Relaxed structures: Bi(0001) on Ca-ended CaZrO3(010) (orthorhombic perovskite structure)

The metal film is strained to fit the substrate, and the learned potential PET-MAD placed it. DFT then relaxed the substrate's upper half and the film's two nearest planes, with the rest of the film rigid.

The strained film alone (42 Bi atoms), relaxed in r2SCAN+rVV10:
42
Lattice="0 11.5106 0 -11.1295 -5.7553 0 0 0 38.2283" pbc="T T F"
Bi -3.278 1.009 22.448
Bi -8.046 1.822 22.401
Bi -0.084 4.298 22.431
Bi -4.883 5.12 22.393
Bi -9.652 5.946 22.448
Bi -1.716 8.41 22.428
Bi -6.467 -2.271 22.466
Bi -3.85 -1.523 24.033
Bi -8.62 -0.691 24.029
Bi -0.665 1.767 24.02
Bi -5.436 2.588 23.995
Bi -10.191 3.384 23.99
Bi -2.259 5.853 23.993
Bi -7.017 6.682 24.011
Bi -9.26 -3.349 26.411
Bi -6.08 -0.06 26.411
Bi -10.85 0.762 26.411
Bi -2.9 3.228 26.411
Bi -7.67 4.051 26.411
Bi -4.49 7.339 26.411
Bi -1.31 10.628 26.411
Bi -6.61 -2.527 28.024
Bi -3.43 0.762 28.024
Bi -8.2 1.584 28.024
Bi -0.251 4.051 28.024
Bi -5.02 4.873 28.024
Bi -9.79 5.695 28.024
Bi -1.84 8.162 28.024
Bi -3.96 -1.705 30.422
Bi -8.73 -0.883 30.422
Bi -0.78 1.584 30.422
Bi -5.55 2.406 30.422
Bi -10.32 3.228 30.422
Bi -2.37 5.695 30.422
Bi -7.14 6.517 30.422
Bi -9.26 -3.349 32.035
Bi -6.08 -0.06 32.035
Bi -10.85 0.762 32.035
Bi -2.9 3.228 32.035
Bi -7.67 4.051 32.035
Bi -4.49 7.339 32.035
Bi -1.31 10.628 32.035

The substrate's slab alone (32 Ca, 96 O and 32 Zr atoms), relaxed in r2SCAN+rVV10:
160
Lattice="0 11.5106 0 -11.1295 -5.7553 0 0 0 38.2283" pbc="T T F"
O -9.42 -4.634 5.5
O -10.056 -1.756 5.5
O -4.492 -1.756 5.5
O -9.42 1.121 5.5
O -3.855 1.121 5.5
O -10.056 3.999 5.5
O -4.492 3.999 5.5
O -3.855 6.876 5.5
Zr -8.476 -2.866 5.963
Zr -11.001 0.012 5.963
Zr -5.436 0.012 5.963
Zr -8.476 2.889 5.963
Zr -2.911 2.889 5.963
Zr -11.001 5.767 5.963
Zr -5.436 5.767 5.963
Zr -2.911 8.645 5.963
O -7.146 -1.303 6.319
O -6.766 1.574 6.319
O -1.201 1.574 6.319
O -7.146 4.452 6.319
O -1.581 4.452 6.319
O -6.766 7.33 6.319
O -1.201 7.33 6.319
O -1.581 10.207 6.319
Ca -5.721 -2.624 7.749
Ca -8.19 0.253 7.749
Ca -2.625 0.253 7.749
Ca -5.721 3.131 7.749
Ca -0.157 3.131 7.749
Ca -8.19 6.009 7.749
Ca -2.625 6.009 7.749
Ca -0.157 8.887 7.749
O -8.982 -3.099 7.872
O -10.495 -0.221 7.872
O -4.93 -0.221 7.872
O -8.982 2.656 7.872
O -3.417 2.656 7.872
O -10.495 5.534 7.872
O -4.93 5.534 7.872
O -3.417 8.412 7.872
O -7.23 -1.172 9.385
O -6.682 1.706 9.384
O -1.117 1.706 9.384
O -7.23 4.584 9.385
O -1.665 4.584 9.385
O -6.682 7.461 9.384
O -1.117 7.461 9.384
O -1.665 10.339 9.385
Zr -8.345 -2.892 9.888
Zr -5.567 -0.015 9.888
Zr -8.345 2.863 9.888
Zr -2.78 2.863 9.888
Zr -5.567 5.741 9.888
Zr -0.002 5.741 9.888
Zr -2.78 8.618 9.888
Zr -0.002 11.496 9.888
O -9.476 -4.574 10.366
O -10.001 -1.696 10.365
O -4.437 -1.696 10.365
O -9.476 1.181 10.366
O -3.911 1.181 10.366
O -10.001 4.059 10.365
O -4.437 4.059 10.365
O -3.911 6.937 10.366
Ca -11.053 -3.178 11.867
O -7.742 -2.635 11.867
Ca -8.423 -0.3 11.867
Ca -2.859 -0.3 11.867
O -6.17 0.242 11.867
O -0.605 0.242 11.867
Ca -11.053 2.577 11.867
Ca -5.488 2.577 11.867
O -7.742 3.12 11.867
O -2.177 3.12 11.867
Ca -8.423 5.455 11.867
Ca -2.859 5.455 11.867
O -6.17 5.998 11.867
O -0.605 5.998 11.867
Ca -5.488 8.333 11.867
O -2.177 8.875 11.867
O -9.443 -4.607 13.403
O -10.034 -1.729 13.403
O -4.469 -1.729 13.403
O -9.443 1.148 13.403
O -3.878 1.148 13.403
O -10.034 4.026 13.403
O -4.469 4.026 13.403
O -3.878 6.904 13.403
Zr -11.126 -5.753 13.873
Zr -8.351 -2.876 13.874
Zr -11.126 0.002 13.873
Zr -5.561 0.002 13.873
Zr -8.351 2.88 13.874
Zr -2.786 2.88 13.874
Zr -5.561 5.757 13.873
Zr -2.786 8.635 13.874
O -7.251 -1.15 14.332
O -6.661 1.727 14.332
O -1.097 1.727 14.332
O -7.251 4.605 14.332
O -1.686 4.605 14.332
O -6.661 7.482 14.332
O -1.097 7.482 14.332
O -1.686 10.36 14.332
O -8.947 -3.121 15.861
Ca -5.633 -2.574 15.856
O -10.53 -0.243 15.861
O -4.966 -0.243 15.861
Ca -8.279 0.304 15.855
Ca -2.714 0.304 15.855
O -8.947 2.634 15.861
O -3.382 2.634 15.861
Ca -5.633 3.182 15.856
Ca -0.068 3.182 15.856
O -10.53 5.512 15.861
O -4.966 5.512 15.861
Ca -8.279 6.059 15.855
Ca -2.714 6.059 15.855
O -3.382 8.389 15.861
Ca -0.068 8.937 15.856
O -7.308 -1.076 17.47
O -6.604 1.801 17.469
O -1.04 1.801 17.469
O -7.308 4.679 17.47
O -1.744 4.679 17.47
O -6.604 7.557 17.469
O -1.04 7.557 17.469
O -1.744 10.434 17.47
Zr -8.366 -2.895 17.902
Zr -11.111 -0.017 17.902
Zr -5.546 -0.017 17.902
Zr -8.366 2.861 17.902
Zr -2.801 2.861 17.902
Zr -11.111 5.738 17.902
Zr -5.546 5.738 17.902
Zr -2.801 8.616 17.902
O -9.388 -4.651 18.322
O -10.09 -1.773 18.322
O -4.525 -1.773 18.322
O -9.388 1.105 18.322
O -3.823 1.105 18.322
O -10.09 3.982 18.322
O -4.525 3.982 18.322
O -3.823 6.86 18.322
Ca -8.213 -0.357 19.669
Ca -2.648 -0.357 19.669
Ca -5.7 2.521 19.669
Ca -0.135 2.521 19.669
Ca -8.213 5.398 19.669
Ca -2.648 5.398 19.669
Ca -5.7 8.276 19.669
Ca -0.135 8.276 19.669
O -7.806 -2.582 19.832
O -6.106 0.296 19.832
O -0.542 0.296 19.832
O -7.806 3.173 19.832
O -2.242 3.173 19.832
O -6.106 6.051 19.832
O -0.542 6.051 19.832
O -2.242 8.928 19.832

The strained film alone (42 Bi atoms), relaxed in r2SCAN+rVV10:
42
Lattice="0 11.5106 0 -11.1295 -5.7553 0 0 0 38.2283" pbc="T T F"
Bi -6.444 -1.766 22.077
Bi -3.265 1.522 22.077
Bi -8.034 2.344 22.078
Bi -0.085 4.811 22.078
Bi -4.854 5.633 22.078
Bi -9.624 6.455 22.078
Bi -1.675 8.922 22.077
Bi -3.818 -1.016 23.652
Bi -8.588 -0.193 23.652
Bi -0.638 2.273 23.652
Bi -5.408 3.095 23.652
Bi -10.178 3.918 23.652
Bi -2.228 6.384 23.652
Bi -6.998 7.206 23.652
Bi -9.333 -2.856 26.103
Bi -1.383 -0.389 26.103
Bi -6.153 0.433 26.103
Bi -10.923 1.255 26.103
Bi -2.973 3.722 26.103
Bi -7.743 4.544 26.103
Bi -4.563 7.832 26.103
Bi -6.683 -2.034 27.716
Bi -3.503 1.255 27.716
Bi -8.273 2.077 27.716
Bi -0.323 4.544 27.716
Bi -5.093 5.366 27.716
Bi -9.863 6.188 27.716
Bi -1.913 8.655 27.716
Bi -4.033 -1.212 30.114
Bi -8.803 -0.389 30.114
Bi -0.853 2.077 30.114
Bi -5.623 2.899 30.114
Bi -10.393 3.722 30.114
Bi -2.443 6.188 30.114
Bi -7.213 7.01 30.114
Bi -9.333 -2.856 31.727
Bi -1.383 -0.389 31.727
Bi -6.153 0.433 31.727
Bi -10.923 1.255 31.727
Bi -2.973 3.722 31.727
Bi -7.743 4.544 31.727
Bi -4.563 7.832 31.727
